Relaxed structures: P63mc BeO(10-10) on I41/amd Mg2NF(101)

4 cells of BeO(10-10) on 2 of Mg2NF(101), with [0001] along [010]; the film is strained by +0.6% and −4.8% in the plane and +0.9% along its normal. The learned potential PET-MAD placed the film on the substrate, for up to three pairs of terminations. DFT then relaxed up to 6 Å on each side of the interface, with the rest of the substrate held and the rest of the film rigid, and the same atoms of each slab alone.

The interface (56 Be, 20 F, 40 Mg, 20 N and 56 O atoms), relaxed in r2SCAN+rVV10:
192
Lattice="4.1561 0 0 0 10.8168 0 0 0 48" pbc="T T F"
F 2.073 0.215 6.61
F 4.151 5.623 6.61
Mg 2.073 5.397 6.891
Mg 4.151 10.806 6.891
Mg 4.152 3.295 7.747
N 2.074 3.573 7.667
Mg 2.074 8.703 7.747
N 4.152 8.981 7.667
Mg 2.075 1.613 8.294
Mg 4.153 7.022 8.294
N 4.153 1.265 8.514
N 2.075 6.674 8.514
Mg 2.076 4.71 9.441
Mg 4.154 10.118 9.441
F 4.154 4.349 9.586
F 2.076 9.758 9.586
F 2.077 2.095 10.48
F 4.155 7.503 10.48
Mg 4.155 1.783 10.603
Mg 2.077 7.192 10.603
N 2.077 5.231 11.461
N 4.155 10.64 11.461
Mg 4.155 4.892 11.602
Mg 2.077 10.301 11.602
Mg 2.078 3.263 12.266
Mg 0 8.671 12.266
N 0 2.923 12.408
N 2.078 8.331 12.408
Mg 0 0.958 13.225
Mg 2.078 6.367 13.225
F 2.078 0.618 13.367
F 0 6.026 13.367
F 2.078 3.721 14.326
F 0 9.13 14.326
Mg 0 3.381 14.468
Mg 2.078 8.789 14.468
N 0 1.416 15.285
N 2.078 6.824 15.285
Mg 2.078 1.076 15.427
Mg 0 6.484 15.427
Mg 2.078 4.86 16.103
Mg 0 10.268 16.103
N 0 4.52 16.245
N 2.078 9.928 16.245
Mg 0 2.555 17.062
Mg 2.078 7.963 17.062
F 2.078 2.215 17.204
F 0 7.623 17.204
F 2.078 5.318 18.163
F 0 10.726 18.163
Mg 0 4.978 18.305
Mg 2.078 10.386 18.305
N 0 3.013 19.123
N 2.078 8.421 19.123
Mg 2.078 2.673 19.264
Mg 0 8.081 19.264
Mg 0.001 1.03 19.895
N 2.079 0.725 20.013
Mg 2.078 6.462 19.962
N 4.156 6.064 20.13
Mg 2.069 9.626 20.88
F 4.148 9.421 20.952
Mg 0.011 4.024 21.096
F 2.091 3.437 21.387
Mg 2.087 1.369 21.946
F 0.006 1.746 21.89
F 2.073 7.046 21.938
Mg 4.155 6.58 22.16
N 2.057 10.265 22.913
Mg 4.136 9.901 23.104
N 0.032 4.708 23.218
Mg 2.106 4.311 23.504
Mg 2.067 8.232 23.628
N 4.145 7.914 23.747
F 4.107 0.677 24.394
Mg 2.003 0.643 24.575
N 2.105 2.649 24.749
Mg 0.009 2.825 24.652
Mg 0.039 6.173 24.824
F 2.205 5.799 25.178
Be 1.888 2.751 26.463
O 0.309 2.728 26.723
O 0.313 5.452 26.735
Be 1.881 5.438 26.789
O 0.375 8.087 26.838
O 0.413 10.805 26.817
Be 1.841 8.101 27.096
Be 1.834 0 27.227
O 2.396 4.079 27.442
O 2.439 1.367 27.509
Be 4.039 1.392 27.46
Be 4 4.06 27.454
Be 4.056 9.453 27.48
O 2.426 6.759 27.587
Be 4.029 6.758 27.561
O 2.457 9.449 27.586
Be 1.937 4.052 29.041
O 0.355 1.37 29.102
Be 1.951 1.414 29.11
O 0.336 4.065 29.076
O 0.349 6.752 29.144
O 0.363 9.466 29.136
Be 1.943 6.731 29.164
Be 1.952 9.46 29.207
O 2.434 0.021 29.892
Be 4.043 0.022 29.886
O 2.428 2.728 29.884
Be 4.034 2.722 29.873
O 2.423 5.391 29.894
Be 4.027 5.388 29.892
O 2.434 8.105 29.914
Be 4.04 8.111 29.904
O 0.351 0.002 31.463
Be 1.95 0.005 31.463
O 0.351 2.707 31.463
Be 1.95 2.709 31.463
O 0.351 5.411 31.463
Be 1.95 5.413 31.463
O 0.351 8.115 31.463
Be 1.95 8.118 31.463
O 2.429 1.355 32.248
Be 4.029 1.357 32.247
O 2.429 4.059 32.248
Be 4.029 4.061 32.247
O 2.429 6.763 32.248
Be 4.029 6.766 32.247
O 2.429 9.467 32.248
Be 4.029 9.47 32.247
O 0.351 1.355 33.813
Be 1.95 1.357 33.813
O 0.351 4.059 33.813
Be 1.95 4.061 33.813
O 0.351 6.763 33.813
Be 1.95 6.766 33.813
O 0.351 9.467 33.813
Be 1.95 9.47 33.813
O 2.429 0.003 34.598
Be 4.029 0.005 34.597
O 2.429 2.707 34.598
Be 4.029 2.709 34.597
O 2.429 5.411 34.598
Be 4.029 5.413 34.597
O 2.429 8.115 34.598
Be 4.029 8.118 34.597
O 0.351 0.002 36.163
Be 1.95 0.005 36.163
O 0.351 2.707 36.163
Be 1.95 2.709 36.163
O 0.351 5.411 36.163
Be 1.95 5.413 36.163
O 0.351 8.115 36.163
Be 1.95 8.118 36.163
O 2.429 1.355 36.948
Be 4.029 1.357 36.947
O 2.429 4.059 36.948
Be 4.029 4.061 36.947
O 2.429 6.763 36.948
Be 4.029 6.766 36.947
O 2.429 9.467 36.948
Be 4.029 9.47 36.947
O 0.355 1.356 38.508
Be 1.96 1.356 38.523
O 0.355 4.06 38.508
Be 1.96 4.06 38.523
O 0.355 6.764 38.508
Be 1.96 6.764 38.523
O 0.355 9.469 38.508
Be 1.96 9.468 38.523
Be 4.02 0.004 39.248
Be 4.02 2.708 39.248
Be 4.02 5.413 39.248
Be 4.02 8.117 39.248
O 2.431 0.003 39.291
O 2.431 2.708 39.291
O 2.431 5.412 39.291
O 2.431 8.116 39.291
O 0.355 0.004 40.862
O 0.355 2.708 40.862
O 0.355 5.412 40.862
O 0.355 8.116 40.862
Be 1.96 0.005 40.955
Be 1.96 2.709 40.955
Be 1.96 5.413 40.955
Be 1.96 8.117 40.955
Be 3.907 1.356 41.376
Be 3.907 4.06 41.376
Be 3.907 6.764 41.376
Be 3.907 9.469 41.376
O 2.439 1.357 41.626
O 2.439 4.061 41.626
O 2.439 6.765 41.626
O 2.439 9.469 41.626

The strained slab of P63mc BeO(10-10) alone (56 Be and 56 O atoms), relaxed in r2SCAN+rVV10:
112
Lattice="4.1561 0 0 0 10.8168 0 0 0 28" pbc="T T F"
O 0.496 2.553 6.568
O 0.497 5.257 6.568
O 0.497 7.961 6.568
O 0.497 10.665 6.568
Be 1.963 2.553 6.808
Be 1.963 5.257 6.808
Be 1.963 7.961 6.808
Be 1.963 10.665 6.808
Be 0.017 1.201 7.233
Be 0.017 3.905 7.233
Be 0.017 6.609 7.233
Be 0.017 9.313 7.232
O 2.565 1.201 7.328
O 2.565 3.905 7.328
O 2.565 6.609 7.328
O 2.565 9.313 7.328
O 0.489 1.2 8.908
Be 2.079 1.201 8.947
O 0.489 3.905 8.908
Be 2.079 3.905 8.947
O 0.489 6.609 8.908
Be 2.079 6.609 8.947
O 0.489 9.313 8.908
Be 2.079 9.313 8.947
Be 0.02 2.553 9.677
O 2.567 2.553 9.693
Be 0.02 5.257 9.677
O 2.567 5.257 9.693
Be 0.02 7.961 9.677
O 2.567 7.961 9.693
Be 0.02 10.665 9.677
O 2.567 10.666 9.693
O 0.487 2.551 11.258
Be 2.087 2.554 11.258
O 0.487 5.256 11.258
Be 2.087 5.258 11.258
O 0.487 7.96 11.258
Be 2.087 7.963 11.258
O 0.487 10.664 11.258
Be 2.087 10.667 11.258
Be 0.009 1.202 12.042
O 2.566 1.2 12.043
Be 0.009 3.906 12.042
O 2.566 3.904 12.043
Be 0.009 6.61 12.042
O 2.566 6.608 12.043
Be 0.009 9.315 12.042
O 2.566 9.312 12.043
O 0.487 1.199 13.608
Be 2.087 1.202 13.608
O 0.487 3.904 13.608
Be 2.087 3.906 13.608
O 0.487 6.608 13.608
Be 2.087 6.61 13.608
O 0.487 9.312 13.608
Be 2.087 9.315 13.608
Be 0.009 2.554 14.392
O 2.566 2.552 14.393
Be 0.009 5.258 14.392
O 2.566 5.256 14.393
Be 0.009 7.963 14.392
O 2.566 7.96 14.393
Be 0.009 10.667 14.392
O 2.566 10.665 14.393
O 0.487 2.551 15.958
Be 2.087 2.554 15.958
O 0.487 5.256 15.958
Be 2.087 5.258 15.958
O 0.487 7.96 15.958
Be 2.087 7.963 15.958
O 0.487 10.664 15.958
Be 2.087 10.667 15.958
Be 0.009 1.202 16.742
O 2.566 1.2 16.743
Be 0.009 3.906 16.742
O 2.566 3.904 16.743
Be 0.009 6.61 16.742
O 2.566 6.608 16.743
Be 0.009 9.315 16.742
O 2.566 9.312 16.743
O 0.492 1.201 18.303
Be 2.097 1.201 18.317
O 0.492 3.905 18.303
Be 2.097 3.905 18.317
O 0.492 6.609 18.303
Be 2.097 6.609 18.317
O 0.492 9.314 18.303
Be 2.097 9.313 18.317
Be 0 2.553 19.043
Be 0 5.258 19.043
Be 0 7.962 19.043
Be 0 10.666 19.043
O 2.568 2.553 19.086
O 2.568 5.257 19.086
O 2.568 7.961 19.086
O 2.568 10.665 19.086
O 0.492 2.553 20.657
Be 2.097 2.554 20.749
O 0.492 5.257 20.657
Be 2.097 5.258 20.749
O 0.492 7.961 20.657
Be 2.097 7.962 20.749
O 0.492 10.665 20.657
Be 2.097 10.666 20.749
Be 4.044 1.201 21.171
Be 4.044 3.905 21.171
Be 4.044 6.609 21.171
Be 4.044 9.313 21.171
O 2.575 1.201 21.421
O 2.575 3.906 21.421
O 2.575 6.61 21.421
O 2.575 9.314 21.421
